Relaxed surfaces of Ag2Al2Te3S (C2)

Miller indices refer to the conventional cell with roughly a = 13.1 Å, b = 6.3 Å, c = 6.2 Å, beta = 116.7°. A slab's termination, or an adsorbate's site, needn't be the most stable one. Unless it was free, the lattice is the bulk crystal's, which may come from another functional.

A (110) slab (6 Ag, 6 Al, 3 S and 9 Te atoms), relaxed in r2SCAN+rVV10 with the first 10 atoms held:
24
Lattice="6.1203 0 0 -2.9097 6.5659 0 0 0 29.8786" pbc="T T F"
Te 0 2.085 11.682
Ag -1.685 4.107 12.698
Te 0.172 6.14 13.167
Ag 1.685 1.83 13.931
S 3.06 3.787 14.827
Al 1.668 5.553 15.219
Te -0.172 1.112 15.889
Al 4.453 3.151 16.52
Te 0 5.062 17.181
Ag 1.225 0.518 18.196
Te 0.654 3.185 7.278
Ag 4.682 1.911 8.195
Ag -0.919 4.853 8.752
S 2.955 0.716 9.381
Al 1.57 2.571 9.613
Te 3.006 4.675 10.383
Al 4.447 0.185 11.029
Te 3.094 2.555 18.668
Ag 1.401 4.578 19.562
S 5.832 0.039 20.171
Al 4.57 1.908 20.739
Al -1.298 6.186 21.261
Te -0.175 3.922 21.711
Te 2.844 1.376 22.592

A (110) slab (6 Ag, 6 Al, 3 S and 9 Te atoms), relaxed in r2SCAN+rVV10 with the first 11 atoms held:
24
Lattice="6.1203 0 0 -2.9097 6.5659 0 0 0 29.9984" pbc="T T F"
Ag 1.685 1.83 11.802
S 3.06 3.787 12.698
Al 1.668 5.553 13.091
Te -0.172 1.112 13.76
Al 4.453 3.151 14.391
Te 0 5.062 15.052
Ag 1.225 0.518 16.068
Te 3.082 2.55 16.536
Ag 1.685 4.807 17.3
S 5.97 0.198 18.196
Al 4.577 1.964 18.589
S 3.007 0.916 7.391
Te 3.094 4.875 7.957
Al 2.028 2.588 8.374
Al 4.45 0.177 8.909
Te -0.13 2.216 9.691
Ag 4.184 4.279 10.431
Te 0.167 6.113 11.049
Te -0.236 4.154 19.215
Al -1.789 6.127 20.01
Te 2.752 1.611 20.436
Ag 1.768 4.178 21.045
Ag 4.536 0.37 21.87
Te -2.425 5.479 22.446

A (11-1) slab (6 Ag, 6 Al, 3 S and 9 Te atoms), relaxed in r2SCAN+rVV10 with the first 8 atoms held:
24
Lattice="7.1817 0 0 -1.9805 7.0353 0 0 0 25.6718" pbc="T T F"
Te 0.574 1.009 11.573
Ag 3.243 6.8 11.643
Al 0.8 3.617 11.696
S 2.978 4.271 11.887
Al 4.124 3.582 13.737
Te -0.587 4.412 13.766
Te 4.118 0.972 13.906
Ag 1.489 0.148 14.099
Te 3.431 4.567 6.757
S 0.558 0.748 7.607
Ag 1.353 3.256 7.922
Al 3.806 6.741 7.962
Al 1.73 0.082 9.401
Te 4.138 1.086 9.396
Ag 3.906 4.075 9.45
Te -0.431 4.516 9.588
Te 2.961 4.566 15.839
Al 5.34 0.122 16.083
S 0.309 0.918 16.243
Ag 0.225 3.743 16.372
Al -0.249 6.73 17.488
Ag 4.638 3.359 17.593
Te 3.999 0.757 18.223
Te -0.544 4.641 18.854

A (001) slab (6 Ag, 6 Al, 3 S and 9 Te atoms), relaxed in r2SCAN+rVV10 with the first 11 atoms held:
24
Lattice="6.2522 0 0 -3.1261 6.4656 0 0 0 30.2785" pbc="T T F"
Ag -0.017 4.669 12.148
Te 1.363 0.279 12.666
Al 2.888 2.285 13.329
S 1.702 4.131 13.958
Al 2.888 5.978 14.587
Te 4.489 1.518 15.251
Ag -0.017 3.594 15.769
Te -1.873 5.509 16.691
Ag 3.109 0.957 17.613
Te 1.363 3.033 18.131
Al 2.888 5.04 18.795
Te -1.795 3.973 7.149
S 1.636 1.421 8.375
Al -0.7 5.82 8.482
Al 2.913 3.17 9.06
Te 1.425 5.249 9.817
Ag 0.034 0.908 10.28
Te 4.364 2.76 11.222
S 4.833 0.436 19.397
Al -0.178 2.224 20.127
Te -1.585 4.42 20.637
Ag 2.746 0.543 20.794
Ag 2.712 3.224 21.897
Te 0.772 1.576 22.436
